Relaxed structures from a DFT study of an O vacancy in amorphous In-Ga oxide (In:Ga = 1:1)

They can include metastable forms and reference structures, such as a clean host or a free molecule. Learned potentials proposed many of the starting structures, and made any amorphous part.

A periodic cell (Ga36In36O107, charge +2), relaxed in r2SCAN:
179
Lattice="13.1439 0 0 0 13.1439 0 0 0 13.1439" pbc="T T T"
O 6.227 8.058 0.111
Ga 12.567 10.136 0.136
O 12.851 4.017 0.245
In 10.483 7.231 0.16
O 3.836 12.845 0.152
In 2.924 10.816 0.344
O 9.681 5.283 0.438
O 12.669 0.856 0.561
Ga 5.417 3.59 0.584
In 7.351 6.316 0.568
Ga 8.025 0.27 0.655
O 11.178 11.407 0.896
Ga 8.364 3.084 1.021
O 12.281 6.541 1.034
O 7.06 4.332 1.063
In 0.815 2.473 1.347
O 3.438 7.602 1.338
O 8.848 7.852 1.267
In 8.63 10.002 1.293
In 11.31 4.421 1.53
O 7.355 1.669 1.674
O 1.765 11.769 1.711
O 12.852 9.416 1.827
O 7.92 11.979 1.822
Ga 11.727 12.976 1.787
O 4.597 2.78 1.963
O 9.904 3.006 1.95
In 5.348 8.477 1.964
O 4.407 10.498 2.101
In 3.226 13.085 2.51
O 10.145 0.431 2.602
O 1.666 4.092 2.567
O 6.606 6.765 2.567
O 7.023 9.549 2.703
In 12.441 7.69 2.905
O 5.233 0.244 3.023
O 1.967 1.509 2.964
O 12.361 2.374 2.978
In 6.169 11.548 3.029
O 9.679 10.05 3.118
Ga 5.913 2.023 3.248
Ga 3.313 3.516 3.206
O 4.041 5.294 3.198
In 2.777 6.99 3.242
In 0.589 10.801 3.161
O 12.682 12.583 3.333
O 11.656 5.163 3.439
In 8.384 7.854 3.396
Ga 10.524 2.075 3.485
Ga 5.841 5.424 3.609
O 2.07 9.242 3.57
O 6.681 3.816 3.681
In 9.344 12.046 3.696
Ga 3.67 10.161 3.834
O 0.832 6.702 3.914
O 10.571 7.491 3.898
O 4.451 8.276 3.93
In 0.393 4.547 4.156
In 0.415 1.146 4.418
O 2.799 11.803 4.354
O 4.331 2.597 4.482
O 8.437 5.968 4.533
O 9.623 3.496 4.627
Ga 10.25 5.606 4.559
O 12.688 9.399 4.585
O 7.211 1.687 4.803
O 7.493 11.978 4.794
O 5.179 10.712 4.874
In 10.6 9.401 4.967
Ga 7.813 3.452 5.088
O 10.718 1.196 5.231
O 5.728 6.074 5.347
O 8.427 8.669 5.369
O 10.371 11.445 5.42
O 12.833 3.039 5.521
O 2.09 4.359 5.493
In 1.333 8.803 5.473
O 2.84 7.255 5.704
Ga 4.671 7.549 5.658
Ga 6.818 0.27 5.839
In 6.973 10.118 5.823
Ga 3.818 1.811 6.03
O 1.982 1.5 6.134
O 13.105 13.04 6.111
O 4.995 0.338 6.175
Ga 11.289 12.829 6.15
O 10.793 5.262 6.264
In 7.517 6.661 6.292
In 3.777 11.755 6.35
In 10.891 3.031 6.369
Ga 2.392 5.739 6.651
O 5.989 8.329 6.673
O 2.706 9.982 6.698
O 7.283 4.315 6.805
O 10.806 8.868 7.033
In 1.021 3.278 7.109
O 9.117 2.385 7.435
O 0.835 8.291 7.4
O 7.668 13.055 7.487
Ga 1.025 0.37 7.589
O 3.943 5.737 7.606
O 4.118 2.536 7.737
O 5.355 11.17 7.739
O 0.989 5.271 7.766
O 7.805 10.052 7.779
Ga 9.204 8.916 7.937
O 10.719 12.982 7.929
In 5.299 4.251 7.994
O 8.707 7.09 7.958
Ga 12.331 8.601 8.001
O 2.852 12.982 8.089
Ga 9.165 0.721 8.287
O 11.627 3.666 8.297
In 10.649 5.564 8.251
Ga 2.423 8.975 8.255
Ga 8.152 3.608 8.382
O 0.525 1.918 8.58
In 5.867 9.329 8.61
O 0.377 12.17 8.737
Ga 6.427 12.333 8.686
O 4.083 8.309 8.75
O 12.055 6.916 8.949
Ga 3.981 1.086 9.115
O 5.945 6.074 9.313
O 5.803 0.743 9.425
O 6.666 3.37 9.448
O 9.031 4.885 9.38
Ga 3.909 6.536 9.378
O 12.093 9.7 9.427
Ga 0.549 5.901 9.505
In 11.674 11.853 9.543
O 2.016 7.04 9.556
Ga 12.367 2.796 9.8
O 9.244 8.92 9.842
O 2.005 9.817 9.814
In 2.054 11.841 9.898
O 8.84 1.319 9.997
In 7.928 6.951 10.003
O 3.807 4.835 10.236
O 6.791 11.263 10.178
O 0.483 4.215 10.37
O 9.797 11.695 10.426
O 3.139 1.948 10.501
O 6.588 8.603 10.452
In 11.309 8.226 10.64
Ga 8.418 10.451 10.607
O 3.85 12.639 10.563
O 11.842 0.949 10.68
In 6.966 1.749 10.957
In 5.754 4.745 11.042
O 10.964 3.247 11.057
O 10.014 6.714 11.236
In 2.352 3.729 11.296
In 1.743 8.317 11.254
Ga 10.077 1.62 11.419
O 0.026 6.923 11.388
In 9.488 4.628 11.533
O 3.79 7.54 11.576
O 1.446 12.888 11.63
O 7.546 5.707 11.668
O 12.147 11.576 11.749
Ga 5.312 8.613 11.79
In 5.391 12.054 11.791
Ga 12.885 0.151 12.034
Ga 2.933 0.81 12.029
O 5.571 2.885 12.037
O 6.902 0.141 12.334
O 8.606 2.762 12.277
O 4.552 10.218 12.258
Ga 10.279 11.724 12.328
O 11.276 9.009 12.549
O 8.75 10.553 12.47
O 1.247 9.781 12.648
O 2.056 5.464 12.673
O 9.689 0.325 12.787
Ga 0.243 5.706 12.839
O 2.189 2.327 12.894
O 4.971 5.301 13.048
Ga 3.554 6.417 13.097

A periodic cell (Ga36In36O107, charge +2), relaxed in HSE06:
179
Lattice="13.1439 0 0 0 13.1439 0 0 0 13.1439" pbc="T T T"
O 6.22 8.074 0.111
Ga 12.583 10.121 0.14
O 3.839 12.839 0.081
In 10.486 7.229 0.153
O 12.857 4.02 0.286
In 2.946 10.853 0.331
O 9.71 5.28 0.417
Ga 8.011 0.264 0.632
O 12.697 0.84 0.556
Ga 5.457 3.607 0.591
In 7.324 6.328 0.55
O 11.251 11.416 0.871
Ga 8.381 3.079 1.008
O 12.274 6.544 1.034
O 7.096 4.348 1.068
O 8.845 7.844 1.249
In 8.598 9.992 1.281
In 0.82 2.454 1.357
O 3.46 7.577 1.368
In 11.301 4.424 1.531
O 7.362 1.671 1.647
O 12.858 9.387 1.829
O 1.828 11.733 1.762
O 7.909 11.975 1.806
Ga 11.761 12.977 1.795
O 4.618 2.819 1.97
O 9.912 3.002 1.951
In 5.347 8.476 1.97
O 4.427 10.493 2.117
O 10.168 0.403 2.608
O 1.676 4.038 2.591
O 6.605 6.77 2.562
In 3.207 13.059 2.625
O 7.024 9.546 2.689
In 12.453 7.674 2.907
O 5.224 0.238 2.999
O 1.925 1.455 2.969
O 12.355 2.328 2.981
In 6.171 11.549 3.023
O 9.678 10.042 3.09
In 0.577 10.768 3.142
Ga 3.339 3.546 3.215
O 4.038 5.315 3.247
Ga 5.89 2.024 3.257
In 2.78 7.011 3.258
O 12.709 12.553 3.331
O 11.65 5.136 3.447
In 8.397 7.849 3.37
Ga 10.522 2.059 3.478
Ga 5.846 5.441 3.62
O 2.075 9.254 3.608
O 6.655 3.82 3.701
In 9.344 12.025 3.674
Ga 3.687 10.162 3.841
O 0.843 6.67 3.861
O 10.587 7.488 3.89
O 4.446 8.279 3.94
In 0.399 4.542 4.144
In 0.396 1.143 4.423
O 2.831 11.788 4.41
O 4.3 2.568 4.479
O 8.445 5.988 4.519
O 9.602 3.484 4.623
Ga 10.249 5.604 4.56
O 12.699 9.382 4.593
O 7.181 1.682 4.798
O 7.502 11.978 4.779
O 5.201 10.707 4.878
In 10.608 9.395 4.95
Ga 7.798 3.438 5.086
O 10.702 1.196 5.232
O 8.421 8.668 5.33
O 5.742 6.095 5.357
O 10.391 11.437 5.383
O 12.807 3.057 5.509
O 2.047 4.38 5.514
In 1.352 8.864 5.511
O 2.834 7.272 5.739
Ga 4.666 7.556 5.663
Ga 6.807 0.259 5.832
In 6.985 10.109 5.798
Ga 3.802 1.798 6.046
O 1.962 1.532 6.143
Ga 11.275 12.828 6.144
O 13.086 13.069 6.117
O 4.985 0.322 6.156
In 10.871 3.03 6.35
O 10.732 5.253 6.281
In 7.529 6.692 6.264
In 3.788 11.74 6.385
Ga 2.372 5.747 6.667
O 5.983 8.345 6.662
O 7.273 4.292 6.797
O 2.698 9.988 6.755
O 10.774 8.856 7.022
In 0.965 3.302 7.107
O 0.809 8.305 7.401
O 9.135 2.393 7.455
O 7.656 13.07 7.485
Ga 1.022 0.395 7.586
O 3.923 5.676 7.618
O 4.167 2.509 7.74
O 7.79 10.063 7.748
O 0.98 5.282 7.794
O 5.34 11.176 7.776
Ga 9.18 8.926 7.94
O 10.695 12.954 7.919
In 5.324 4.229 7.968
O 8.635 7.123 7.959
Ga 12.299 8.583 7.988
O 2.84 12.996 8.068
Ga 9.161 0.724 8.287
O 11.654 3.647 8.273
In 10.695 5.523 8.268
Ga 2.406 8.935 8.292
Ga 8.158 3.622 8.376
O 0.539 1.938 8.583
In 5.855 9.329 8.592
O 4.086 8.286 8.739
O 0.366 12.193 8.735
Ga 6.439 12.328 8.695
O 12.042 6.915 8.966
Ga 3.989 1.065 9.128
O 5.925 6.034 9.304
O 5.817 0.731 9.45
O 6.681 3.371 9.444
O 9.043 4.908 9.356
Ga 3.911 6.512 9.354
O 12.051 9.692 9.401
Ga 0.562 5.917 9.539
O 2.022 7.068 9.546
In 11.672 11.84 9.527
Ga 12.377 2.802 9.806
O 9.215 8.936 9.841
O 1.994 9.817 9.83
In 2.044 11.838 9.871
O 8.845 1.315 9.999
In 7.887 6.95 9.981
O 6.809 11.256 10.181
O 3.787 4.872 10.305
O 0.493 4.217 10.38
O 6.533 8.572 10.425
O 9.81 11.708 10.425
O 3.18 1.954 10.522
O 3.848 12.612 10.487
In 11.273 8.244 10.629
Ga 8.439 10.481 10.617
O 11.855 1.002 10.696
In 6.979 1.752 10.953
O 10.946 3.279 11.023
In 5.749 4.74 11.036
O 10.013 6.731 11.241
In 2.347 3.725 11.309
In 1.744 8.33 11.273
Ga 10.082 1.642 11.411
O 0.068 6.907 11.395
In 9.483 4.649 11.524
O 3.755 7.575 11.629
O 1.446 12.898 11.594
O 7.542 5.719 11.652
O 12.146 11.599 11.705
In 5.369 12.078 11.75
Ga 5.294 8.626 11.793
Ga 12.891 0.158 12.017
Ga 2.914 0.82 12.026
O 5.617 2.906 12.046
O 6.893 0.137 12.313
O 8.624 2.776 12.268
O 4.567 10.241 12.261
Ga 10.307 11.744 12.327
O 11.315 8.986 12.538
O 8.799 10.551 12.476
O 2.066 5.442 12.721
O 1.258 9.802 12.664
O 9.686 0.331 12.777
O 2.162 2.323 12.885
Ga 0.257 5.702 12.864
O 5 5.317 13.058
Ga 3.56 6.41 13.11

A periodic cell (Ga36In36O107, charge +2), relaxed in r2SCAN:
179
Lattice="13.1439 0 0 0 13.1439 0 0 0 13.1439" pbc="T T T"
O 6.188 8.053 0.099
O 3.762 12.818 0.104
O 12.942 3.911 0.178
In 10.566 7.313 0.176
Ga 12.728 10.098 0.189
In 2.749 10.83 0.417
O 9.668 5.354 0.452
Ga 8.039 0.335 0.643
O 12.616 0.845 0.573
Ga 5.462 3.648 0.569
In 7.451 6.417 0.577
O 12.297 6.388 0.919
O 11.001 11.366 0.937
Ga 8.376 3.182 1.011
O 7.064 4.432 1.082
O 0.821 11.317 1.15
O 3.451 7.649 1.315
O 8.918 7.972 1.268
In 8.799 10.146 1.32
In 0.818 2.395 1.359
In 11.354 4.361 1.463
O 7.379 1.751 1.657
In 3.74 0.916 1.778
O 12.46 9.084 1.824
Ga 11.776 12.866 1.788
In 5.327 8.587 1.926
O 7.976 12.091 1.862
O 4.695 2.783 1.951
O 9.879 3.041 1.961
O 4.23 10.615 2.064
O 6.642 6.897 2.548
O 1.895 0.99 2.608
O 6.986 9.688 2.606
O 10.287 0.477 2.657
O 1.812 3.816 2.662
O 12.338 2.758 2.84
O 5.333 0.362 2.994
In 12.331 7.378 2.958
In 0.248 10.492 3.022
In 6.158 11.629 3.003
O 4.117 5.442 3.209
In 2.751 7.121 3.222
O 9.615 10.121 3.236
Ga 6.083 2.116 3.26
O 11.568 5.324 3.375
In 8.381 7.966 3.395
O 12.681 12.413 3.379
Ga 10.634 2.146 3.49
O 1.998 9.31 3.519
Ga 5.947 5.546 3.601
Ga 3.309 3.854 3.707
O 6.717 3.899 3.698
O 0.876 6.479 3.733
In 9.36 12.155 3.748
Ga 3.578 10.32 3.802
O 4.409 8.429 3.897
In 0.29 4.375 3.98
O 10.473 7.539 4.001
In 1.186 0.223 4.394
O 4.429 2.619 4.486
O 8.345 5.993 4.529
O 9.661 3.577 4.621
Ga 10.164 5.622 4.573
O 12.677 9.319 4.685
O 2.565 11.739 4.652
O 7.287 1.768 4.832
O 5.113 10.849 4.82
O 7.489 12.038 4.807
In 10.587 9.45 5.008
Ga 7.861 3.563 5.115
O 10.755 1.295 5.256
O 5.719 6.194 5.324
O 2.311 4.337 5.374
O 8.333 8.723 5.376
O 10.418 11.524 5.447
In 1.409 9.057 5.534
O 12.801 3.296 5.591
O 2.8 7.316 5.625
Ga 4.639 7.657 5.604
In 6.916 10.203 5.832
Ga 6.893 0.342 5.86
O 2.103 1.429 6
Ga 3.93 1.8 6.019
Ga 11.37 12.926 6.115
O 5.073 0.35 6.212
O 0.063 12.92 6.152
O 10.62 5.325 6.316
In 7.492 6.756 6.294
In 10.916 3.121 6.411
In 3.807 11.772 6.44
Ga 2.45 5.759 6.559
O 5.914 8.443 6.661
O 7.254 4.366 6.816
O 2.826 9.947 6.824
In 1.143 3.212 6.967
O 10.769 8.884 7.039
O 9.128 2.453 7.446
O 0.841 8.322 7.367
O 3.991 5.812 7.55
O 7.731 13.118 7.506
Ga 0.998 0.338 7.667
O 4.087 2.559 7.722
O 1.091 5.199 7.667
O 5.413 11.218 7.738
O 7.801 10.108 7.787
Ga 12.327 8.605 7.948
O 10.803 13.072 7.921
In 5.274 4.278 8.027
O 8.65 7.156 7.975
Ga 9.19 8.966 7.965
O 2.846 12.985 8.104
Ga 9.238 0.791 8.295
In 10.613 5.613 8.297
Ga 2.424 8.877 8.319
Ga 8.139 3.667 8.381
O 11.6 3.734 8.372
O 0.523 1.943 8.478
In 5.882 9.366 8.62
Ga 6.49 12.383 8.683
O 0.381 12.163 8.815
O 12.108 6.913 8.879
O 4.123 8.346 8.855
Ga 3.982 1.11 9.077
O 5.967 6.118 9.326
O 5.789 0.765 9.422
O 6.657 3.389 9.446
O 8.991 4.941 9.407
Ga 0.587 5.84 9.395
Ga 3.98 6.545 9.368
O 2.055 7.01 9.447
O 12.074 9.705 9.372
In 11.651 11.834 9.538
Ga 12.388 2.833 9.811
O 1.954 9.756 9.841
O 9.251 8.942 9.857
In 2.071 11.761 9.914
O 8.86 1.361 10.008
In 7.94 7.017 10.029
O 3.864 4.789 10.145
O 6.802 11.317 10.183
O 0.566 4.188 10.345
O 3.061 1.95 10.425
O 9.772 11.726 10.397
O 6.607 8.681 10.479
In 11.395 8.211 10.62
Ga 8.416 10.457 10.617
O 3.841 12.645 10.58
O 11.884 1.036 10.69
In 6.976 1.765 10.959
In 5.79 4.782 11.044
O 10.98 3.317 11.103
O 10.049 6.758 11.236
In 1.786 8.171 11.219
In 2.441 3.735 11.322
O 0.047 6.82 11.276
Ga 10.096 1.687 11.431
In 9.495 4.693 11.548
O 3.844 7.47 11.525
O 1.42 12.845 11.62
O 7.553 5.772 11.685
O 12.11 11.61 11.75
Ga 5.287 8.64 11.784
In 5.411 11.994 11.77
Ga 2.901 0.77 11.887
Ga 12.864 0.147 12.044
O 5.576 2.907 12.028
O 8.59 2.819 12.273
O 4.485 10.225 12.295
Ga 10.272 11.742 12.316
O 6.812 0.187 12.39
O 11.384 9.053 12.486
O 8.722 10.599 12.464
O 2.09 5.466 12.623
Ga 0.246 5.603 12.721
O 1.333 9.48 12.674
O 9.668 0.363 12.751
O 2.39 2.247 12.977
O 4.936 5.285 13.01
Ga 3.57 6.439 13.108

A periodic cell (Ga36In36O107, charge +2), relaxed in HSE06:
179
Lattice="13.1439 0 0 0 13.1439 0 0 0 13.1439" pbc="T T T"
O 6.185 8.094 0.111
O 3.743 12.841 0.105
O 12.94 3.939 0.199
In 10.54 7.301 0.168
Ga 12.739 10.088 0.257
O 9.687 5.334 0.437
In 2.764 10.836 0.424
Ga 8.037 0.331 0.623
O 12.668 0.855 0.565
Ga 5.488 3.658 0.564
In 7.388 6.415 0.564
O 12.276 6.405 0.926
O 11.164 11.375 0.895
Ga 8.396 3.176 1.004
O 7.089 4.431 1.085
O 0.88 11.292 1.201
O 3.454 7.614 1.344
O 8.883 7.936 1.254
In 8.667 10.095 1.303
In 0.833 2.417 1.358
In 11.346 4.359 1.462
O 7.404 1.745 1.65
In 3.743 0.919 1.781
O 7.963 12.079 1.84
Ga 11.863 12.867 1.789
O 4.721 2.767 1.924
In 5.303 8.574 1.943
O 12.514 9.077 1.875
O 9.892 3.027 1.964
O 4.224 10.603 2.084
O 1.918 1.031 2.626
O 6.623 6.891 2.552
O 6.951 9.69 2.602
O 10.346 0.44 2.653
O 1.81 3.833 2.675
O 12.349 2.763 2.835
O 5.341 0.358 2.969
In 12.328 7.361 2.95
In 6.144 11.631 3.01
In 0.278 10.49 3.064
Ga 6.08 2.114 3.249
In 2.747 7.112 3.239
O 9.608 10.095 3.168
O 4.106 5.439 3.265
O 11.558 5.319 3.373
In 8.399 7.931 3.376
O 12.75 12.419 3.384
Ga 10.657 2.123 3.474
Ga 5.941 5.544 3.619
O 2.005 9.309 3.574
Ga 3.289 3.854 3.743
O 6.705 3.895 3.713
O 0.871 6.486 3.739
In 9.361 12.12 3.682
Ga 3.58 10.322 3.825
O 4.396 8.416 3.908
In 0.28 4.379 3.966
O 10.49 7.539 4.001
In 1.226 0.227 4.402
O 4.411 2.601 4.476
O 8.353 6.014 4.509
O 9.645 3.574 4.62
Ga 10.16 5.604 4.577
O 12.678 9.355 4.728
O 2.604 11.763 4.664
O 7.265 1.753 4.83
O 5.128 10.836 4.829
O 7.502 12.027 4.786
In 10.585 9.45 4.984
Ga 7.852 3.531 5.117
O 10.774 1.308 5.245
O 5.738 6.199 5.344
O 8.332 8.725 5.328
O 2.291 4.324 5.386
O 10.434 11.526 5.373
O 12.768 3.367 5.595
Ga 4.642 7.652 5.605
In 1.394 9.019 5.558
O 2.807 7.3 5.662
In 6.929 10.189 5.799
Ga 6.887 0.317 5.85
O 2.103 1.45 6.002
Ga 3.934 1.785 6.022
Ga 11.369 12.92 6.086
O 0.061 12.952 6.146
O 5.067 0.323 6.194
O 10.544 5.319 6.34
In 7.514 6.781 6.266
In 10.893 3.119 6.396
In 3.805 11.758 6.463
Ga 2.453 5.734 6.57
O 5.916 8.457 6.638
O 7.26 4.33 6.811
O 2.798 9.948 6.822
In 1.098 3.215 6.958
O 10.736 8.902 7.036
O 0.816 8.33 7.391
O 9.142 2.439 7.461
O 7.71 13.116 7.51
O 3.983 5.731 7.563
Ga 0.99 0.343 7.669
O 4.155 2.535 7.716
O 1.092 5.193 7.678
O 7.773 10.119 7.753
O 5.362 11.216 7.803
Ga 12.289 8.588 7.943
O 10.777 13.026 7.893
In 5.328 4.256 7.989
O 8.582 7.194 7.974
Ga 9.163 8.983 7.977
O 2.837 12.997 8.107
Ga 9.232 0.771 8.294
In 10.648 5.574 8.314
Ga 2.417 8.874 8.32
Ga 8.16 3.664 8.381
O 11.607 3.712 8.352
O 0.529 1.95 8.47
In 5.859 9.35 8.596
Ga 6.487 12.366 8.695
O 4.114 8.299 8.797
O 0.371 12.161 8.807
O 12.1 6.901 8.89
Ga 3.987 1.112 9.083
O 5.953 6.079 9.316
Ga 3.968 6.512 9.339
O 6.677 3.383 9.441
O 8.997 4.962 9.388
Ga 0.599 5.846 9.401
O 12.043 9.679 9.372
O 5.787 0.74 9.455
O 2.052 7.017 9.458
In 11.642 11.805 9.515
Ga 12.381 2.847 9.817
O 1.996 9.77 9.842
O 9.206 8.953 9.862
In 2.052 11.775 9.912
O 8.86 1.357 10.004
In 7.903 7.026 10.011
O 3.84 4.825 10.219
O 6.817 11.315 10.204
O 0.561 4.194 10.341
O 3.092 1.971 10.435
O 9.777 11.736 10.392
O 6.537 8.653 10.451
In 11.419 8.203 10.65
Ga 8.437 10.487 10.629
O 3.818 12.649 10.584
O 11.89 1.11 10.697
In 6.983 1.766 10.953
In 5.784 4.781 11.033
O 10.949 3.355 11.076
O 10.052 6.776 11.243
In 1.787 8.196 11.22
In 2.417 3.74 11.326
O 0.066 6.832 11.29
Ga 10.093 1.709 11.421
In 9.48 4.714 11.545
O 3.813 7.511 11.57
O 1.409 12.883 11.586
O 7.545 5.791 11.671
O 12.102 11.668 11.669
In 5.396 12.018 11.744
Ga 5.267 8.66 11.796
Ga 2.89 0.787 11.885
Ga 12.859 0.181 12.018
O 5.615 2.931 12.024
O 8.599 2.822 12.269
O 4.497 10.259 12.311
Ga 10.315 11.753 12.327
O 6.802 0.191 12.381
O 11.418 9.03 12.515
O 8.781 10.596 12.477
O 9.671 0.362 12.742
O 2.087 5.457 12.658
Ga 0.251 5.629 12.749
O 1.331 9.513 12.662
O 2.368 2.269 12.959
O 4.975 5.315 13.028
Ga 3.569 6.43 13.11

A periodic cell (Ga36In36O107, charge +2), relaxed in r2SCAN:
179
Lattice="13.1439 0 0 0 13.1439 0 0 0 13.1439" pbc="T T T"
Ga 3.534 6.365 0.024
O 6.202 7.984 0.131
O 3.846 12.895 0.071
In 10.483 7.25 0.199
Ga 12.533 10.166 0.174
O 12.778 4.03 0.268
In 2.95 10.765 0.443
O 9.617 5.309 0.473
O 12.643 0.829 0.571
Ga 5.384 3.524 0.589
In 7.382 6.282 0.6
Ga 7.985 0.246 0.66
O 11.095 11.409 0.906
Ga 8.33 3.057 1.03
O 7.011 4.293 1.074
O 12.27 6.574 1.089
In 0.745 2.487 1.344
O 8.847 7.87 1.295
In 8.624 10.015 1.314
O 3.442 7.546 1.397
In 11.243 4.451 1.563
O 7.31 1.647 1.678
O 7.879 11.972 1.845
Ga 11.675 12.965 1.802
O 4.525 2.662 1.942
O 9.885 2.972 1.93
O 12.826 9.548 1.895
O 1.985 11.855 1.865
In 5.353 8.406 1.997
In 3.366 0.33 2.073
O 4.404 10.419 2.123
O 1.644 4.079 2.546
O 10.106 0.421 2.637
O 6.626 6.729 2.591
O 7.008 9.534 2.71
O 5.205 0.225 3.032
O 1.966 1.537 2.955
O 12.341 2.362 2.99
In 12.548 7.801 2.968
In 6.116 11.51 3.046
Ga 3.272 3.504 3.221
O 4.037 5.257 3.202
O 9.647 10.044 3.162
In 0.689 10.875 3.224
Ga 5.908 2.004 3.287
In 2.741 6.966 3.313
O 12.682 12.601 3.315
In 8.396 7.893 3.422
Ga 10.491 2.076 3.501
O 11.579 5.079 3.483
O 2.039 9.061 3.495
Ga 5.83 5.407 3.63
O 6.668 3.791 3.696
In 9.293 12.041 3.733
O 0.787 6.568 3.841
Ga 3.627 10.054 3.823
O 10.635 7.533 3.929
O 4.485 8.244 3.98
In 0.353 4.509 4.138
In 0.399 1.139 4.415
O 4.319 2.589 4.48
O 8.457 6.001 4.534
O 9.579 3.445 4.641
Ga 10.269 5.694 4.592
O 12.758 9.461 4.653
O 7.163 1.655 4.829
O 2.415 11.251 4.752
O 7.439 11.947 4.815
O 5.093 10.735 4.87
In 10.654 9.432 4.982
Ga 7.793 3.416 5.115
O 10.714 1.191 5.248
O 5.716 6.045 5.377
O 8.372 8.668 5.403
O 10.346 11.453 5.447
O 12.822 3.026 5.534
O 2.069 4.381 5.507
In 1.488 9.182 5.59
O 2.785 7.31 5.701
Ga 4.631 7.503 5.713
Ga 6.76 0.233 5.854
In 6.892 10.103 5.864
Ga 3.796 1.788 6.018
O 1.963 1.494 6.123
O 13.096 13.025 6.111
O 4.93 0.288 6.159
Ga 11.28 12.832 6.165
O 10.754 5.256 6.288
In 7.51 6.68 6.284
In 10.872 3.04 6.366
In 3.743 11.685 6.443
Ga 2.319 5.798 6.643
O 5.935 8.308 6.728
O 7.261 4.3 6.811
O 10.781 8.832 7.027
O 2.86 9.897 7.041
In 1.02 3.287 7.109
O 9.103 2.395 7.449
O 0.82 8.328 7.38
O 7.661 13.068 7.486
Ga 0.998 0.368 7.592
O 3.903 5.781 7.6
O 4.127 2.529 7.716
O 5.421 11.155 7.707
O 0.966 5.276 7.789
O 7.791 10.027 7.808
Ga 9.187 8.892 7.937
O 10.708 12.982 7.943
In 5.281 4.272 7.955
O 8.686 7.066 7.971
Ga 12.318 8.588 7.985
O 2.825 12.979 8.095
Ga 9.16 0.733 8.285
O 11.601 3.665 8.307
In 10.627 5.56 8.275
Ga 8.124 3.608 8.398
Ga 2.368 8.816 8.461
O 0.506 1.921 8.575
In 5.852 9.319 8.656
O 0.348 12.156 8.729
Ga 6.457 12.317 8.687
O 12.042 6.912 8.971
O 4.105 8.311 8.992
Ga 3.968 1.085 9.088
O 5.932 6.032 9.319
O 5.776 0.698 9.442
O 6.629 3.344 9.443
O 9.007 4.878 9.405
Ga 3.92 6.506 9.405
O 12.035 9.693 9.407
Ga 0.527 5.904 9.525
In 11.645 11.832 9.547
O 1.996 7.066 9.564
Ga 12.346 2.797 9.801
O 9.231 8.879 9.852
O 1.894 9.772 9.946
In 2.016 11.789 9.886
O 8.821 1.301 10.004
In 7.906 6.929 10.02
O 6.775 11.231 10.174
O 3.777 4.828 10.253
O 0.466 4.212 10.378
O 9.766 11.662 10.431
O 3.113 1.967 10.459
O 6.596 8.59 10.507
Ga 8.397 10.397 10.62
O 3.801 12.62 10.55
O 11.81 0.943 10.682
In 11.295 8.225 10.652
In 6.952 1.726 10.955
O 10.945 3.243 11.069
In 5.733 4.701 11.052
In 2.324 3.732 11.322
O 10.022 6.702 11.28
Ga 10.053 1.619 11.428
O 0.024 6.917 11.425
In 1.726 8.288 11.389
In 9.474 4.627 11.557
O 1.402 12.881 11.598
O 7.519 5.681 11.683
O 3.746 7.518 11.674
In 5.379 12.026 11.732
Ga 5.285 8.58 11.824
O 12.118 11.568 11.771
Ga 2.89 0.801 11.928
Ga 12.85 0.146 12.033
O 5.543 2.83 12.036
O 6.872 0.113 12.333
O 8.58 2.758 12.282
O 4.551 10.21 12.293
Ga 10.236 11.72 12.326
O 8.718 10.534 12.479
O 11.289 9.009 12.564
O 2.017 5.444 12.709
O 9.649 0.321 12.791
O 1.245 9.79 12.767
O 2.158 2.282 12.896
Ga 0.212 5.716 12.902
O 4.902 5.204 13.045
